Relaxed structures: Ia-3 Gd2O3(110) on Fm-3m Cs2SnCl6(110)

2 cells of Gd2O3(110) on 2 of Cs2SnCl6(110), with [001] along [001]; the film is strained by −4.0% and −4.0% in the plane and +3.5% along its normal. The learned potential PET-MAD placed the film on the substrate, for up to three pairs of terminations. DFT then relaxed up to 6 Å on each side of the interface, with the rest of the substrate held and the rest of the film rigid, and the same atoms of each slab alone.

The strained slab of Ia-3 Gd2O3(110) alone (80 Gd and 120 O atoms), relaxed in r2SCAN+rVV10:
200
Lattice="0 10.2876 0 -14.5488 0 0 0 0 32" pbc="T T F"
O -3.688 1.96 6.952
O -0.23 2.262 7.023
O -10.962 7.104 6.952
O -7.505 7.405 7.022
Gd -13.097 0.821 7.08
O -7.236 1.548 7.131
Gd -5.822 5.964 7.08
O -14.51 6.692 7.131
O -3.886 4.96 7.156
O -11.16 10.104 7.156
Gd -1.95 0.704 7.297
Gd -9.224 5.847 7.297
Gd -9.211 0.799 7.374
Gd -1.937 5.943 7.374
Gd -5.313 0.652 7.532
O -10.823 4.274 7.511
Gd -12.587 5.796 7.532
O -3.549 9.418 7.511
O -7.316 4.604 7.626
O -0.041 9.748 7.626
Gd -3.586 3.318 8.717
Gd -10.86 8.461 8.717
O -1.659 4.553 9.009
O -8.933 9.697 9.009
O -12.733 1.629 9.055
O -9.39 2.108 9.055
Gd -7.344 2.986 9.12
O -5.458 6.773 9.055
O -2.116 7.252 9.055
Gd -0.07 8.13 9.12
Gd -0.128 2.932 9.159
Gd -7.402 8.076 9.159
O -2.055 1.643 9.296
O -5.335 2.081 9.294
O -13.143 4.517 9.344
O -9.329 6.787 9.296
O -12.61 7.224 9.294
O -5.869 9.661 9.344
Gd -11.222 3.305 9.468
Gd -3.948 8.449 9.468
O -7.351 4.511 10.818
O -0.077 9.655 10.818
Gd -9.4 0.631 10.898
O -3.904 4.267 10.888
Gd -2.126 5.775 10.898
O -11.178 9.411 10.888
O -10.864 4.795 11.096
O -3.589 9.939 11.096
Gd -12.837 0.688 11.156
Gd -5.552 0.721 11.156
O -7.525 1.752 11.209
Gd -5.563 5.832 11.156
Gd -12.827 5.865 11.156
O -0.251 6.896 11.209
Gd -1.723 0.756 11.408
O -14.508 2.265 11.364
Gd -8.998 5.9 11.408
O -7.234 7.409 11.364
O -11.036 2.008 11.482
O -3.762 7.152 11.482
Gd -7.167 3.27 12.848
Gd -14.441 8.414 12.848
O -5.263 2.029 13.011
O -13.053 4.433 12.956
O -1.834 4.913 12.977
O -12.537 7.173 13.011
O -5.779 9.576 12.956
O -9.108 10.057 12.977
Gd -11.021 3.567 13.115
Gd -3.744 3.637 13.113
Gd -3.747 8.711 13.115
Gd -11.019 8.781 13.113
O -2.226 2.023 13.218
O -5.654 4.901 13.249
O -9.5 7.167 13.218
O -12.929 10.045 13.249
O -8.988 4.418 13.276
O -1.714 9.562 13.276
Gd -0.32 3.277 13.38
Gd -7.594 8.421 13.38
Gd -5.763 0.75 14.813
O -10.971 2.028 14.751
Gd -13.037 5.894 14.813
O -3.697 7.171 14.751
O -7.515 2.248 14.853
O -0.241 7.391 14.853
O -14.504 1.748 14.995
O -7.229 6.892 14.995
Gd -9.196 0.707 15.075
Gd -1.921 0.705 15.076
Gd -9.195 5.849 15.076
Gd -1.922 5.851 15.075
O -11.165 4.809 15.158
O -3.89 9.953 15.158
Gd -12.629 0.663 15.337
O -3.602 4.309 15.297
Gd -5.354 5.807 15.337
O -10.877 9.453 15.297
O -0.15 4.529 15.399
O -7.424 9.673 15.399
Gd -10.799 3.279 16.771
Gd -3.524 8.423 16.771
O -5.463 1.657 16.902
O -2.128 2.138 16.876
O -8.891 4.531 16.933
O -12.737 6.801 16.902
O -9.403 7.282 16.876
O -1.616 9.675 16.933
Gd -7.373 2.92 17.038
Gd -0.096 2.992 17.034
Gd -7.371 8.136 17.034
Gd -0.099 8.063 17.038
O -5.855 4.529 17.141
O -13.13 9.673 17.141
O -9.284 1.642 17.174
O -12.615 2.127 17.195
O -2.01 6.786 17.174
O -5.341 7.271 17.195
Gd -3.95 3.29 17.303
Gd -11.224 8.433 17.303
Gd -2.128 0.669 18.731
O -0.05 4.522 18.675
Gd -9.402 5.813 18.731
O -7.325 9.666 18.675
O -11.158 4.307 18.77
O -3.884 9.451 18.77
O -3.594 4.815 18.923
O -10.868 9.959 18.923
Gd -12.833 0.711 18.998
Gd -5.557 0.706 18.997
Gd -12.831 5.85 18.997
Gd -5.559 5.854 18.998
O -0.252 1.745 19.075
O -7.526 6.889 19.075
O -7.232 2.249 19.225
O -14.507 7.393 19.225
Gd -8.987 0.743 19.263
O -3.792 2.035 19.319
Gd -1.713 5.887 19.263
O -11.066 7.179 19.319
Gd -14.436 3.299 20.649
Gd -7.161 8.442 20.649
O -5.771 4.417 20.737
O -13.045 9.561 20.737
O -12.515 2.045 20.79
O -9.083 4.886 20.755
O -5.24 7.189 20.79
O -1.808 10.03 20.755
Gd -11.014 3.643 20.903
Gd -3.724 3.578 20.913
Gd -10.998 8.722 20.913
Gd -3.74 8.787 20.903
O -9.501 2.042 21.027
O -2.227 7.186 21.027
O -1.701 4.447 21.075
O -12.929 4.933 21.087
O -8.976 9.59 21.075
O -5.655 10.077 21.087
Gd -7.594 3.266 21.15
Gd -0.32 8.41 21.15
Gd -13.013 0.733 22.547
O -3.672 2.017 22.538
Gd -5.738 5.876 22.547
O -10.946 7.16 22.538
O -0.242 2.206 22.567
O -7.516 7.349 22.567
Gd -1.914 0.688 22.849
O -7.233 1.757 22.803
Gd -9.188 5.832 22.849
O -14.508 6.901 22.803
Gd -9.219 0.698 22.933
O -3.89 4.789 22.887
Gd -1.945 5.841 22.933
O -11.164 9.932 22.887
O -10.862 4.283 23.066
O -7.404 4.523 23.149
O -3.588 9.427 23.066
O -0.13 9.667 23.149
Gd -5.362 0.663 23.217
Gd -12.636 5.807 23.217
Gd -3.444 3.19 24.425
Gd -10.719 8.334 24.425
O -12.707 1.651 24.541
O -1.595 4.394 24.476
O -5.433 6.795 24.541
O -8.87 9.538 24.476
Gd -7.352 2.984 24.603
Gd -0.078 8.127 24.603
O -9.351 2.23 24.691
Gd -0.106 2.882 24.654
O -2.077 7.374 24.691
Gd -7.381 8.026 24.654
O -1.938 1.602 24.849
O -13.058 4.425 24.844
O -9.213 6.746 24.849
O -5.783 9.568 24.844
O -5.371 2.338 24.896
Gd -11.299 3.165 24.868
O -12.646 7.481 24.896
Gd -4.025 8.309 24.868
